Relaxed surfaces of CoVO4 (I41md)

Miller indices refer to the conventional cell with roughly a = 6.4 Å, c = 5.7 Å. A slab's termination, or an adsorbate's site, needn't be the most stable one. Unless it was free, the lattice is the bulk crystal's, which may come from another functional.

A (100) slab (6 Co, 24 O and 6 V atoms), relaxed in r2SCAN+U:
36
Lattice="5.5931 0 0 0 6.2875 0 0 0 23.377" pbc="T T F"
O 4.206 6.284 7.271
O 1.466 0.009 7.433
V 2.909 6.284 8.319
O 2.879 1.971 8.431
O 2.868 4.292 8.391
O 5.554 1.925 8.477
O 5.552 4.359 8.453
Co 1.419 3.137 8.587
Co 0.003 6.284 8.6
V 4.248 3.144 8.783
O 4.12 6.273 9.787
O 1.344 6.258 9.891
O 1.416 3.147 10.394
O 4.204 3.163 10.5
Co 4.21 0.01 11.699
O 2.775 1.283 11.69
O 5.571 1.323 11.693
V 0.213 3.136 11.699
Co 2.812 3.141 11.698
O 2.798 5.007 11.709
O 5.585 4.969 11.706
V 1.563 6.266 11.7
O 4.204 3.15 12.896
O 1.416 3.136 13.004
O 1.343 6.279 13.509
O 4.117 0.009 13.614
V 4.246 3.153 14.613
Co 0.002 0.011 14.8
Co 1.417 3.154 14.811
O 5.554 1.941 14.932
O 5.549 4.375 14.931
O 2.877 1.99 14.981
O 2.867 4.309 14.993
V 2.909 0.011 15.078
O 1.466 0.018 15.965
O 4.203 0.006 16.128

A (100) slab with H added as an adsorbate (6 Co, 1 H, 24 O and 6 V atoms, net moment 5 μB), relaxed in r2SCAN+U with the first 12 atoms held:
37
Lattice="5.5931 0 0 0 6.2875 0 0 0 23.377" pbc="T T F"
O 4.203 0.007 5.977
O 1.459 0.01 6.141
V 2.904 0.011 7.019
O 2.883 1.999 7.037
O 5.547 1.968 7.079
O 2.885 4.326 7.072
O 5.538 4.35 7.116
Co 1.409 3.165 7.182
Co 0.001 0.014 7.32
V 4.23 3.147 7.498
O 4.115 0.03 8.497
O 1.348 0.02 8.609
O 1.372 3.121 9.206
O 4.203 3.122 9.199
V 1.493 0.099 10.363
O 2.735 5.056 10.438
Co 4.188 0 10.517
O 0.034 1.222 10.542
O 2.763 1.292 10.496
Co 2.798 3.179 10.451
V 0.212 3.251 10.519
O 5.582 4.994 10.462
O 1.42 3.17 11.732
O 4.214 3.169 11.667
O 1.408 6.185 12.42
O 4.088 6.206 12.416
V 4.241 3.034 13.426
Co 5.515 6.231 13.64
O 5.491 1.852 13.675
Co 1.39 3.132 13.746
O 2.927 1.933 13.841
V 2.644 6.144 13.766
O 5.425 4.321 13.914
O 2.879 4.358 13.997
O 1.398 0.036 14.879
O 4.194 0.064 14.984
H 4.306 5.561 15.524

A (100) slab with H added as an adsorbate (6 Co, 1 H, 24 O and 6 V atoms, net moment 7 μB), relaxed in r2SCAN+U with the first 12 atoms held:
37
Lattice="5.5931 0 0 0 6.2875 0 0 0 23.377" pbc="T T F"
O 4.203 0.007 5.977
O 1.459 0.01 6.141
V 2.904 0.011 7.019
O 2.883 1.999 7.037
O 5.547 1.968 7.079
O 2.885 4.326 7.072
O 5.538 4.35 7.116
Co 1.409 3.165 7.182
Co 0.001 0.014 7.32
V 4.23 3.147 7.498
O 4.115 0.03 8.497
O 1.348 0.02 8.609
O 1.369 3.094 9.231
O 4.208 3.115 9.236
V 1.491 6.135 10.323
O 2.776 4.977 10.446
O 2.706 1.212 10.53
O 5.555 1.256 10.543
V 0.192 2.991 10.501
Co 2.789 3.081 10.484
O 0.038 5.06 10.483
Co 4.171 6.278 10.5
O 1.375 3.148 11.75
O 4.201 3.177 11.717
O 1.403 6.212 12.449
O 4.088 6.193 12.433
V 4.179 3.057 13.462
Co 5.464 6.219 13.631
O 5.435 1.9 13.796
Co 1.344 3.126 13.763
V 2.573 6.186 13.803
O 2.863 1.896 13.867
O 5.387 4.265 14.03
O 2.827 4.352 14.006
O 1.31 0.004 14.907
O 4.113 0.031 15.017
H 4.235 5.492 15.499

A (100) slab with H added as an adsorbate (6 Co, 1 H, 24 O and 6 V atoms, net moment 7 μB), relaxed in r2SCAN+U with the first 12 atoms held:
37
Lattice="5.5931 0 0 0 6.2875 0 0 0 23.377" pbc="T T F"
O 4.203 0.007 5.977
O 1.459 0.01 6.141
V 2.904 0.011 7.019
O 2.883 1.999 7.037
O 5.547 1.968 7.079
O 2.885 4.326 7.072
O 5.538 4.35 7.116
Co 1.409 3.165 7.182
Co 0.001 0.014 7.32
V 4.23 3.147 7.498
O 4.115 0.03 8.497
O 1.348 0.02 8.609
O 1.422 3.15 9.184
O 4.212 3.154 9.206
Co 4.189 0.025 10.404
O 2.769 1.289 10.411
V 0.233 3.142 10.446
Co 2.818 3.149 10.448
O 2.791 5.024 10.417
O 5.56 1.326 10.453
O 5.58 4.989 10.461
V 1.545 6.276 10.473
O 1.42 3.145 11.719
O 4.196 3.147 11.721
O 1.436 0.016 12.274
O 4.06 0.036 12.358
V 4.187 3.143 13.425
Co 0.012 0.029 13.625
Co 1.364 3.185 13.703
O 2.858 4.365 13.848
V 3.005 6.285 13.778
O 2.851 1.994 13.906
O 5.524 2.009 13.887
O 5.487 4.338 13.861
O 1.487 6.254 14.95
O 4.085 0.078 14.998
H 1.506 0.619 15.655

A (100) slab with H added as an adsorbate (6 Co, 1 H, 24 O and 6 V atoms, net moment 5 μB), relaxed in r2SCAN+U with the first 12 atoms held:
37
Lattice="5.5931 0 0 0 6.2875 0 0 0 23.377" pbc="T T F"
O 4.203 0.007 5.977
O 1.459 0.01 6.141
V 2.904 0.011 7.019
O 2.883 1.999 7.037
O 5.547 1.968 7.079
O 2.885 4.326 7.072
O 5.538 4.35 7.116
Co 1.409 3.165 7.182
Co 0.001 0.014 7.32
V 4.23 3.147 7.498
O 4.115 0.03 8.497
O 1.348 0.02 8.609
O 1.427 3.196 9.171
O 4.208 3.19 9.2
Co 4.203 0.06 10.437
O 2.764 1.302 10.406
O 5.562 1.361 10.396
V 0.233 3.149 10.43
Co 2.818 3.164 10.439
O 0.001 5.024 10.478
O 2.796 5.055 10.493
V 1.535 6.286 10.458
O 1.42 3.127 11.699
O 4.211 3.136 11.691
O 1.339 0.134 12.272
O 4.133 0.19 12.421
V 4.147 3.384 13.381
Co 0.025 0.035 13.591
Co 1.467 3.209 13.641
O 2.927 4.533 13.63
O 5.517 4.402 13.76
V 2.997 0.218 13.906
O 5.57 1.965 14.034
O 3.034 2.112 14.053
O 1.513 0.047 14.739
O 4.255 0.002 14.986
H 5.453 1.811 14.984

A (100) slab with H added as an adsorbate (6 Co, 1 H, 24 O and 6 V atoms, net moment 5 μB), relaxed in r2SCAN+U with the first 12 atoms held:
37
Lattice="5.5931 0 0 0 6.2875 0 0 0 23.377" pbc="T T F"
O 4.203 0.007 5.977
O 1.459 0.01 6.141
V 2.904 0.011 7.019
O 2.883 1.999 7.037
O 5.547 1.968 7.079
O 2.885 4.326 7.072
O 5.538 4.35 7.116
Co 1.409 3.165 7.182
Co 0.001 0.014 7.32
V 4.23 3.147 7.498
O 4.115 0.03 8.497
O 1.348 0.02 8.609
O 1.431 3.171 9.167
O 4.217 3.171 9.2
Co 4.199 0.041 10.439
O 2.767 1.294 10.416
O 5.564 1.344 10.425
V 0.238 3.145 10.429
Co 2.823 3.161 10.433
V 1.533 -0.001 10.46
O 2.79 5.046 10.47
O 5.588 4.999 10.466
O 1.443 3.137 11.691
O 4.206 3.132 11.699
O 1.333 0.08 12.278
O 4.08 0.091 12.427
V 4.363 3.246 13.393
Co 5.583 0.069 13.599
Co 1.434 3.139 13.627
O 5.526 4.464 13.682
O 5.498 1.958 13.847
O 2.969 4.309 13.871
V 2.963 6.184 13.895
O 2.978 1.976 14.157
O 1.478 0.001 14.736
O 4.225 6.258 14.989
H 3.039 1.97 15.12

A (100) slab with H added as an adsorbate (6 Co, 1 H, 24 O and 6 V atoms, net moment 5 μB), relaxed in r2SCAN+U with the first 12 atoms held:
37
Lattice="5.5931 0 0 0 6.2875 0 0 0 23.377" pbc="T T F"
O 4.203 0.007 5.977
O 1.459 0.01 6.141
V 2.904 0.011 7.019
O 2.883 1.999 7.037
O 5.547 1.968 7.079
O 2.885 4.326 7.072
O 5.538 4.35 7.116
Co 1.409 3.165 7.182
Co 0.001 0.014 7.32
V 4.23 3.147 7.498
O 4.115 0.03 8.497
O 1.348 0.02 8.609
O 1.364 3.174 9.21
O 4.197 3.183 9.229
Co 4.173 0.036 10.402
V 1.484 6.184 10.376
O 2.71 1.269 10.466
O 5.549 1.304 10.45
V 0.175 3.04 10.472
Co 2.78 3.138 10.465
O 2.776 5.034 10.492
O 0.028 5.113 10.51
O 1.361 3.167 11.711
O 4.188 3.176 11.705
O 4.142 0.184 12.345
H 3.951 1.132 12.314
O 1.395 0.084 12.538
V 4.129 3.285 13.477
Co 5.475 0.114 13.73
Co 1.301 3.23 13.695
O 2.824 2.022 13.844
O 5.386 4.49 13.809
O 5.387 2.027 13.866
O 2.796 4.448 13.854
V 2.537 0.096 14.05
O 4.017 0.081 14.893
O 1.243 0.092 15.091

A (100) slab with H added as an adsorbate (6 Co, 1 H, 24 O and 6 V atoms, net moment 7 μB), relaxed in r2SCAN+U with the first 12 atoms held:
37
Lattice="5.5931 0 0 0 6.2875 0 0 0 23.377" pbc="T T F"
O 4.203 0.007 5.977
O 1.459 0.01 6.141
V 2.904 0.011 7.019
O 2.883 1.999 7.037
O 5.547 1.968 7.079
O 2.885 4.326 7.072
O 5.538 4.35 7.116
Co 1.409 3.165 7.182
Co 0.001 0.014 7.32
V 4.23 3.147 7.498
O 4.115 0.03 8.497
O 1.348 0.02 8.609
O 1.385 3.111 9.214
O 4.19 3.125 9.228
V 1.484 6.166 10.326
V 0.235 3.049 10.515
Co 2.752 3.098 10.518
O 2.715 4.96 10.506
Co 4.178 0.01 10.585
O 2.652 1.24 10.596
O 0.028 1.347 10.602
O 0.099 5.023 10.575
O 1.399 3.168 11.818
O 4.177 3.177 11.783
O 1.396 6.242 12.594
O 4.11 6.244 12.72
V 4.182 3.145 13.49
V 2.609 0.004 13.812
Co 1.362 3.121 13.809
O 2.829 1.945 13.904
O 5.492 1.941 13.921
Co 5.559 6.273 13.893
O 2.828 4.277 14.021
O 5.486 4.315 13.982
O 1.476 6.278 15.101
O 4.183 0.035 15.162
H 4.273 5.653 15.848

A (100) slab with H added as an adsorbate (6 Co, 1 H, 24 O and 6 V atoms, net moment 5 μB), relaxed in r2SCAN+U with the first 12 atoms held:
37
Lattice="5.5931 0 0 0 6.2875 0 0 0 23.377" pbc="T T F"
O 4.203 0.007 5.977
O 1.459 0.01 6.141
V 2.904 0.011 7.019
O 2.883 1.999 7.037
O 5.547 1.968 7.079
O 2.885 4.326 7.072
O 5.538 4.35 7.116
Co 1.409 3.165 7.182
Co 0.001 0.014 7.32
V 4.23 3.147 7.498
O 4.115 0.03 8.497
O 1.348 0.02 8.609
O 1.361 3.102 9.209
O 4.207 3.114 9.204
O 2.785 4.974 10.425
V 1.5 6.125 10.36
O 2.708 1.217 10.502
O 5.552 1.269 10.541
V 0.204 2.991 10.523
Co 2.794 3.08 10.452
O 0.037 5.065 10.477
Co 4.172 6.283 10.513
O 1.41 3.149 11.731
O 4.211 3.182 11.668
O 1.409 6.198 12.424
O 4.077 6.212 12.416
V 4.242 3.046 13.429
Co 5.509 6.233 13.637
O 5.486 1.855 13.679
Co 1.392 3.132 13.747
V 2.649 6.153 13.769
O 2.936 1.941 13.854
O 5.429 4.325 13.924
O 2.879 4.365 14
O 1.389 0.045 14.869
O 4.193 0.063 14.992
H 4.324 5.555 15.523
